Relaxed crystal structures

MnTcO3 (P-1), relaxed in r2SCAN+U:
{"group": "P-1", "cell": {"a": 5.704, "b": 5.805, "c": 5.836, "alpha": 53.93, "beta": 51.92, "gamma": 51.46}, "sites": [["Mn", "2i", 0.3651, 0.3636, 0.3526], ["Tc", "2i", 0.1874, 0.1462, 0.1461], ["O", "2i", 0.5767, 0.9533, 0.2366], ["O", "2i", 0.222, 0.556, 0.9473], ["O", "2i", 0.9324, 0.2244, 0.5561]]}

MnTcO3 (R3), relaxed in r2SCAN+U:
{"group": "R3", "cell": {"a": 5.25, "c": 28.428}, "sites": [["Tc", "3a", 0, 0, 0.046], ["Mn", "3a", 0, 0, 0.9412], ["Tc", "3a", 0, 0, 0.2978], ["Mn", "3a", 0, 0, 0.1927], ["Tc", "3a", 0, 0, 0.55], ["Mn", "3a", 0, 0, 0.4474], ["Tc", "3a", 0, 0, 0.7046], ["Mn", "3a", 0, 0, 0.8086], ["O", "9b", 0.3202, -0.0062, 0.0041], ["O", "9b", 0.6826, -0.0318, 0.2565], ["O", "9b", 0.281, -0.0168, 0.5058], ["O", "9b", 0.6798, -0.0291, 0.7483]]}

PbMnO3 (P4mm), relaxed in r2SCAN+U:
{"group": "P4mm", "cell": {"a": 3.763, "c": 4.275}, "sites": [["Pb", "1a", 0, 0, 0], ["Mn", "1b", 0.5, 0.5, 0.5284], ["O", "1b", 0.5, 0.5, 0.1158], ["O", "2c", 0.5, 0, 0.6068]]}
